Relaxed structures from a DFT study of the aqueous equilibrium [Cu(CN)2(H2O)2]⁻ + CN⁻ ⇌ [Cu(CN)3]²⁻ + 2 H2O; ligand, in any protonation state: cyanide

They can include metastable forms and fragments. Learned potentials proposed many of the starting structures.

A dissolved species (3 C, 1 Cu and 3 N atoms, charge -2, singlet), relaxed in B3LYP-D4 in a continuum of water:
7
pbc="F F F"
Cu 0.001 0 0.003
C -0.252 -0.779 -1.791
N -0.402 -1.24 -2.861
C 0.425 -1.168 1.532
N 0.679 -1.864 2.443
C -0.173 1.946 0.26
N -0.279 3.105 0.413

A dissolved species with 12 outer waters (3 C, 1 Cu, 24 H, 3 N and 12 O atoms, charge -2, singlet), relaxed in B3LYP-D4 in a continuum of water:
43
pbc="F F F"
Cu -0.004 -1.365 -2.593
C 0.089 -2.984 -3.686
N 0.145 -3.954 -4.344
C -0.049 -1.416 -0.629
N -0.088 -1.351 0.542
C -0.069 0.437 -3.373
N -0.112 1.544 -3.759
O -2.258 -1.194 2.523
H -1.547 -1.303 1.858
H -2.437 -0.222 2.523
O -2.517 1.578 2.595
H -2.009 1.736 3.42
H -1.858 1.736 1.881
O -0.219 3.373 -1.467
H -0.163 2.793 -2.256
H 0.626 3.848 -1.452
O 1.256 1.784 2.896
H 1.425 0.808 2.94
H 0.692 1.882 2.091
O -0.291 -6.795 -4.224
H 0.565 -7.179 -3.982
H -0.123 -5.828 -4.259
O -0.692 -1.043 4.823
H -1.311 -1.182 4.067
H -0.724 -0.073 4.968
O -0.262 4.005 -5.156
H -0.214 3.155 -4.66
H -0.477 4.666 -4.482
O 3.57 3.26 2.7
H 3.507 3.936 3.391
H 2.735 2.738 2.784
O -0.729 1.775 4.771
H -0.647 2.453 5.458
H 0.053 1.891 4.171
O 1.425 -0.963 2.99
H 0.748 -1.07 3.699
H 0.93 -1.148 2.162
O 0.866 -4.853 -6.983
H 0.611 -4.562 -6.08
H 0.718 -5.811 -6.974
O -0.458 1.752 0.735
H -0.362 2.318 -0.07
H -0.342 0.831 0.438
